Relaxed point defects in CdMg2As2 (Ibca)

Each is one defect in a periodic cell, named by the atoms that it adds and removes. Nearby atoms may have rearranged, and its site needn't be the most stable one. Unless it was free, the lattice is the bulk crystal's, which may come from another functional.

One Mg vacancy (As32Cd16Mg31, net moment 0.9 μB), relaxed in r2SCAN:
79
Lattice="0 -12.4723 0 0 0 12.4794 -12.4804 -12.4723 12.4794" pbc="T T T"
Cd -1.338 -10.614 1.502
Mg -1.571 -4.87 1.798
As -0.213 -12.489 3.117
As -3.103 -3.14 3.12
Mg -1.578 -7.638 4.423
Mg -1.829 -10.972 4.745
Mg -4.494 -4.783 4.697
Cd -1.345 -1.833 4.758
As -0.023 -9.375 5.868
As -3.122 -12.683 6.246
As -3.117 -6.425 6.223
As -6.22 -9.346 6.628
Cd -7.559 -16.923 7.718
Cd -4.918 -14.324 7.709
Mg -4.438 -10.978 7.727
Cd -1.365 -8.069 7.708
Mg -1.81 -4.718 7.698
Mg -1.582 -13.867 8.043
Mg -7.808 -11.067 8.037
Mg -4.639 -7.63 8.039
As -6.048 -12.501 9.335
As -0.225 -6.23 9.329
As -6.406 -18.715 9.383
As -3.121 -15.588 9.36
As -9.326 -9.369 9.394
As -3.103 -9.361 9.365
Mg -7.817 -13.855 10.702
Mg -1.544 -11.05 10.712
Mg -4.652 -4.834 10.712
Mg -8.003 -17.168 10.981
Mg -4.434 -13.96 10.999
Mg -10.681 -10.958 11.023
Cd -4.908 -10.677 10.985
Mg -1.791 -7.745 11.03
Cd -1.356 -4.438 11.006
Cd -7.62 -7.936 11.187
As -6.22 -15.568 12.121
As -9.47 -18.812 12.323
As -9.354 -12.66 12.494
As -3.076 -12.288 12.472
As -3.133 -6.056 12.5
As -12.475 -15.602 12.848
As -6.229 -9.402 12.803
Cd -10.853 -20.498 13.925
Mg -10.663 -17.207 13.967
Cd -4.948 -16.933 14.006
Cd -7.575 -14.266 13.987
Mg -1.794 -13.994 13.952
Mg -8.037 -10.889 13.96
Mg -4.584 -7.734 13.954
Mg -4.652 -11.068 14.23
Mg -10.901 -13.862 14.274
As -12.258 -18.747 15.571
As -9.378 -15.574 15.616
As -6.392 -12.464 15.608
As -9.413 -9.457 15.646
As -3.145 -9.339 15.593
As -6.153 -6.275 15.555
Mg -7.873 -17.365 16.893
Mg -4.647 -13.896 16.919
Mg -10.928 -11.132 16.954
Mg -10.666 -20.259 17.227
Cd -11.171 -16.934 17.233
Mg -8.02 -13.965 17.236
Cd -7.556 -10.61 17.21
Cd -4.953 -8.002 17.208
As -6.247 -15.616 18.317
As -9.374 -18.541 18.745
As -9.336 -12.276 18.735
As -12.473 -15.583 19.102
Cd -11.105 -23.086 20.224
Mg -8.018 -20.216 20.246
Mg -10.684 -13.954 20.195
Mg -10.892 -17.308 20.529
As -9.343 -15.564 21.816
As -12.289 -12.465 21.837
Mg -10.931 -20.117 23.088
Cd -11.127 -14.289 23.474
As -12.443 -21.797 24.625
